Relaxed crystal structures

CsAlCl4 (I-4), relaxed in r2SCAN:
{"group": "I-4", "cell": {"a": 8.315, "c": 5.419}, "sites": [["Al", "2a", 0, 0, 0], ["Cs", "2c", 0, 0.5, 0.25], ["Cl", "8g", 0.1889, 0.102, 0.2207]]}

Mg3BrCl5 (P63cm), relaxed in r2SCAN+rVV10:
{"group": "P6_3cm", "cell": {"a": 6.334, "c": 11.901}, "sites": [["Mg", "6c", 0.3375, 0, 0.25], ["Br", "2a", 0, 0, 0.3802], ["Cl", "4b", "1/3", "2/3", 0.3645], ["Cl", "6c", 0.6677, 0, 0.1362]]}

CsAl2Cl7 (C2), relaxed in r2SCAN+rVV10:
{"group": "C2", "cell": {"a": 11.678, "b": 5.321, "c": 10.174, "beta": 116.7}, "sites": [["Cs", "2b", 0, 0.94, 0.5], ["Al", "4c", 0.1256, 0.2281, 0.1933], ["Cl", "2a", 0, -0.0178, 0], ["Cl", "4c", 0.2359, 0.9725, 0.3657], ["Cl", "4c", 0.2421, 0.4507, 0.1315], ["Cl", "4c", -0.0022, 0.4305, 0.2509]]}

CsLiCl2 (P3221), relaxed in r2SCAN+rVV10:
{"group": "P3_221", "cell": {"a": 7.181, "c": 8.417}, "sites": [["Li", "3a", 0.4524, 0, "2/3"], ["Cs", "3b", 0.3633, 0, "1/6"], ["Cl", "6c", 0.4312, 0.2691, 0.8064]]}

CsLi3Cl4 (I-4m2), relaxed in r2SCAN+rVV10:
{"group": "I-4m2", "cell": {"a": 3.974, "c": 23.806}, "sites": [["Cs", "2a", 0, 0, 0], ["Li", "2c", 0, 0.5, 0.25], ["Li", "4f", 0, 0.5, 0.8571], ["Cl", "4e", 0, 0, 0.1962], ["Cl", "4e", 0, 0, 0.414]]}

CsLi3Cl4 (I-4m2), relaxed in r2SCAN:
{"group": "I-4m2", "cell": {"a": 4.005, "c": 24.009}, "sites": [["Cs", "2a", 0, 0, 0], ["Li", "2c", 0, 0.5, 0.25], ["Li", "4f", 0, 0.5, 0.8568], ["Cl", "4e", 0, 0, 0.1963], ["Cl", "4e", 0, 0, 0.4137]]}
